Relaxed structures from a DFT study of an O vacancy holding one H in amorphous In-Ga-Zn oxide (In:Ga:Zn = 3:1:1)

They can include metastable forms and reference structures, such as a clean host or a free molecule. Learned potentials proposed many of the starting structures, and made any amorphous part.

A periodic cell (Ga14HIn42O97Zn14, charge +1), relaxed in r2SCAN:
168
Lattice="12.9117 0 0 0 12.9117 0 0 0 12.9117" pbc="T T T"
O 7.938 2.814 0.001
O 0.67 3.407 0.015
O 2.47 5.414 0.035
O 10.664 3.157 0.116
O 12.326 5.984 0.25
O 10.155 7.958 0.311
O 2.162 8.237 0.467
In 12.14 1.82 0.625
O 10.842 12.855 0.652
O 9.021 5.644 0.806
O 4.89 8.935 0.773
O 7.986 12.459 0.787
In 6.085 11.236 0.865
Zn 8.613 9.065 0.995
In 3.691 6.864 1.106
O 3.82 11.516 1.147
O 0.832 0.546 1.202
O 12.237 9.603 1.242
In 12.578 11.709 1.194
In 7.014 1.517 1.434
In 3.928 0.754 1.452
In 0.897 5.068 1.466
Ga 7.221 6.176 1.549
In 9.23 3.698 1.637
Zn 0.677 8.231 1.609
In 10.905 6.407 1.687
O 3.003 2.698 1.752
O 5.419 6.378 2.167
O 5.762 0.121 2.301
O 7.602 7.859 2.41
O 9.325 10.289 2.358
In 9.514 12.481 2.371
O 8.934 1.71 2.511
O 5.867 3.074 2.468
O 10.914 4.498 2.528
O 0.194 6.759 2.664
O 7.841 4.888 2.849
O 2.83 5.737 2.79
In 5.538 8.571 2.833
Zn 11.03 9.711 2.95
O 6.367 10.502 2.932
In 4.072 4.035 3.025
O 12.223 1.779 3.121
Zn 3.337 11.172 3.054
O 11.533 11.732 3.069
In 1.502 1.945 3.162
O 2.91 0.127 3.297
O 0.845 4.023 3.343
O 3.542 9.322 3.275
O 10.204 7.428 3.356
Zn 8.067 10.24 3.877
Ga 6.722 3.934 3.952
Zn 6.274 12.3 3.981
In 11.789 3.688 4.161
O 12.205 8.888 4.155
In 1.373 5.975 4.339
In 8.378 7.286 4.316
O 8.301 12.205 4.265
Zn 9.133 2.107 4.39
O 3.231 2.712 4.544
In 12.16 0.12 4.569
O 5.192 4.595 4.798
Ga 11.39 7.357 4.779
O 7.266 2.399 4.863
O 5.547 8.221 4.999
O 1.123 0.94 5.14
O 12.211 5.76 5.09
O 9.939 3.639 5.304
In 3.59 8.848 5.314
In 3.32 0.708 5.382
O 10.396 0.947 5.393
O 7.552 5.768 5.387
O 1.786 7.77 5.431
O 8.158 9.113 5.443
O 5.036 12.447 5.388
In 0.492 9.714 5.567
O 2.381 10.609 5.574
Zn 5.681 6.358 5.718
O 12.541 11.621 6.021
O 10.072 7.332 6.125
O 12.399 3.043 6.183
In 9.188 12.415 6.212
In 3.563 3.95 6.297
O 1.672 4.994 6.305
Ga 7.005 2.157 6.634
In 9.044 5.067 6.636
Ga 0.803 1.927 6.685
O 3.961 6.122 6.659
H 12.406 8.987 6.846
Zn 6.545 9.058 6.812
O 10.026 10.736 6.927
Zn 10.551 2.445 6.951
In 12.607 5.027 7.032
Ga 9.544 8.932 6.956
O 2.586 2.115 7.108
O 7.579 0.383 7.193
O 5.314 1.74 7.231
In 2.191 6.995 7.437
Ga 2.575 10.696 7.45
In 5.491 12.443 7.437
O 7.96 3.396 7.543
O 6.064 7.255 7.622
O 3.359 9.001 7.565
O 3.303 12.372 7.596
O 10.801 4.388 7.816
O 0.168 6.835 7.909
O 5.824 10.472 7.941
In 11.923 10.909 7.895
O 4.597 4.139 8.161
O 8.225 9.071 8.229
O 10.054 1.074 8.275
O 0.304 1.251 8.344
Ga 4.826 5.986 8.426
O 1.049 10.448 8.418
O 8.739 5.799 8.592
O 10.973 8.976 8.68
In 2.266 0.8 8.872
Ga 5.071 2.549 8.908
In 7.404 7.374 9.21
In 8.095 0.73 9.308
Zn 7.412 4.267 9.257
O 3.333 6.809 9.276
Zn 4.052 8.702 9.439
Ga 10.143 4.756 9.506
O 5.971 12.801 9.549
In 12.199 7.46 9.672
In 11.6 1.032 9.79
O 6.149 5.683 9.799
O 11.886 11.778 9.772
O 3.763 1.803 9.91
O 6.704 2.474 9.872
In 9.532 9.778 9.959
In 6.367 10.745 10.032
O 8.355 11.558 10.203
O 5.842 8.727 10.337
O 11.183 3.292 10.363
O 0.708 6.026 10.534
In 0.838 10.629 10.495
O 2.233 12.399 10.501
O 10.874 6.085 10.596
O 8.619 8.063 10.734
O 8.776 4.368 10.814
O 2.626 9.243 10.778
O 9.427 1.111 10.971
In 4.443 0.21 11.147
O 12.609 8.882 11.17
In 2.304 7.049 11.316
O 12.751 1.042 11.569
In 12.371 4.643 11.58
Zn 5.432 5.561 11.596
Ga 9.474 2.847 11.66
O 5.009 11.168 11.696
Zn 6.267 2.701 11.821
In 9.091 6.452 11.851
O 10.263 10.406 11.869
O 4.761 3.852 11.981
O 4.343 7.101 11.959
Ga 1.388 0.202 12.132
In 9.335 12.23 12.114
Ga 5.99 8.335 12.232
O 2.938 1.166 12.459
Ga 11.397 9.128 12.527
In 2.861 3.32 12.597
O 6.906 6.673 12.597
O 1.127 11.243 12.566
O 5.586 1.069 12.732
O 7.233 9.721 12.747
In 3.216 10.033 12.69

A periodic cell (Ga14HIn42O97Zn14, charge +1), relaxed in HSE06:
168
Lattice="12.9117 0 0 0 12.9117 0 0 0 12.9117" pbc="T T T"
O 7.911 2.828 0.011
O 10.624 3.118 0.136
O 2.46 5.416 0.066
O 12.281 5.922 0.265
O 10.18 7.959 0.309
In 12.142 1.824 0.501
O 2.182 8.248 0.504
O 10.837 12.85 0.619
O 9.021 5.654 0.819
O 4.916 8.994 0.76
O 7.989 12.45 0.771
In 6.081 11.204 0.858
Zn 8.633 9.051 1.021
In 3.673 6.85 1.126
O 3.791 11.53 1.117
O 0.783 0.592 1.196
O 12.251 9.636 1.228
In 12.566 11.742 1.182
In 3.93 0.761 1.443
In 7.011 1.489 1.407
In 0.879 5.058 1.453
In 9.212 3.695 1.641
Ga 7.218 6.196 1.569
Zn 0.687 8.268 1.648
In 10.894 6.39 1.699
O 2.965 2.676 1.755
O 5.415 6.465 2.165
O 5.756 0.092 2.26
In 9.518 12.488 2.343
O 9.343 10.303 2.365
O 8.911 1.698 2.506
O 5.785 2.991 2.468
O 7.623 7.858 2.453
O 10.857 4.501 2.574
O 0.221 6.746 2.643
O 7.764 4.823 2.799
O 2.854 5.713 2.818
In 5.534 8.575 2.841
Zn 11.065 9.748 2.942
O 6.35 10.498 2.928
Zn 3.329 11.175 3.013
In 4.018 3.985 3.054
O 11.53 11.77 3.058
O 12.217 1.768 3.227
In 1.457 1.918 3.151
O 2.9 0.136 3.279
O 0.828 4.016 3.309
O 10.23 7.444 3.35
O 3.547 9.332 3.276
Zn 8.055 10.252 3.849
Ga 6.672 3.852 3.902
Zn 6.25 12.309 3.964
O 12.265 8.896 4.113
In 11.789 3.685 4.166
O 8.283 12.211 4.242
In 1.377 5.959 4.328
Zn 9.143 2.085 4.391
In 8.429 7.342 4.355
In 12.147 0.111 4.607
O 3.193 2.715 4.563
O 5.2 4.566 4.788
Ga 11.426 7.385 4.762
O 7.273 2.381 4.862
O 5.521 8.226 5.01
O 12.221 5.776 5.081
O 1.13 0.911 5.164
O 9.946 3.614 5.318
In 3.571 8.845 5.302
In 3.309 0.715 5.359
O 10.375 0.913 5.43
O 7.594 5.828 5.389
O 1.802 7.741 5.432
O 8.15 9.16 5.448
O 5.029 12.487 5.39
In 0.481 9.696 5.592
O 2.359 10.578 5.595
Zn 5.692 6.346 5.7
O 12.513 11.587 6.026
O 10.102 7.41 6.091
O 12.419 3.055 6.193
In 9.142 12.377 6.17
In 3.561 3.948 6.311
O 1.673 4.988 6.292
Ga 7.008 2.138 6.631
In 9.014 5.02 6.634
Ga 0.827 1.94 6.681
O 3.974 6.091 6.665
H 12.388 8.936 6.83
Zn 6.528 9.045 6.817
Ga 9.541 8.965 6.948
Zn 10.567 2.443 6.954
In 12.605 5.045 7.014
O 10.01 10.764 6.965
O 2.611 2.1 7.102
O 7.599 0.378 7.202
O 5.332 1.724 7.244
In 2.211 6.98 7.43
In 5.482 12.446 7.44
O 7.929 3.395 7.536
Ga 2.568 10.672 7.463
O 6.061 7.246 7.635
O 3.364 8.989 7.569
O 3.307 12.337 7.619
O 10.807 4.415 7.807
O 0.207 6.806 7.942
O 5.849 10.49 7.938
In 11.918 10.915 7.913
O 4.596 4.123 8.167
O 8.238 9.041 8.235
O 10.062 1.143 8.335
O 0.34 1.274 8.344
Ga 4.83 5.969 8.43
O 1.039 10.418 8.424
O 8.734 5.775 8.582
O 10.986 9.005 8.701
In 2.285 0.786 8.863
Ga 5.082 2.537 8.909
In 7.41 7.349 9.201
In 8.105 0.726 9.312
Zn 7.421 4.261 9.27
O 3.342 6.8 9.277
Zn 4.06 8.684 9.447
Ga 10.16 4.765 9.504
O 5.987 12.804 9.544
In 12.216 7.487 9.667
In 11.631 1.053 9.764
O 6.149 5.679 9.804
O 11.934 11.816 9.756
O 3.777 1.776 9.899
O 6.705 2.477 9.88
In 9.506 9.743 9.964
In 6.366 10.753 10.021
O 8.355 11.539 10.197
O 11.214 3.322 10.376
O 5.85 8.742 10.352
In 0.84 10.64 10.495
O 2.248 12.393 10.493
O 0.721 6.084 10.57
O 10.885 6.111 10.573
O 8.611 8.025 10.728
O 8.8 4.375 10.819
O 2.635 9.248 10.8
O 9.389 1.111 10.993
In 4.456 0.212 11.149
O 12.616 8.901 11.167
In 2.324 7.07 11.332
O 12.781 1.047 11.523
In 12.398 4.678 11.544
Zn 5.429 5.582 11.602
Ga 9.443 2.844 11.672
O 5.04 11.188 11.696
Zn 6.239 2.721 11.823
O 10.266 10.404 11.84
In 9.115 6.449 11.866
O 4.732 3.873 11.982
O 4.335 7.112 11.993
Ga 1.406 0.2 12.108
In 9.325 12.214 12.098
Ga 6.013 8.348 12.243
O 2.937 1.171 12.456
Ga 11.404 9.144 12.522
In 2.856 3.323 12.614
O 6.907 6.68 12.619
O 1.103 11.275 12.559
O 5.569 1.092 12.728
In 3.237 10.023 12.691
O 7.264 9.715 12.765
O 0.673 3.419 12.875
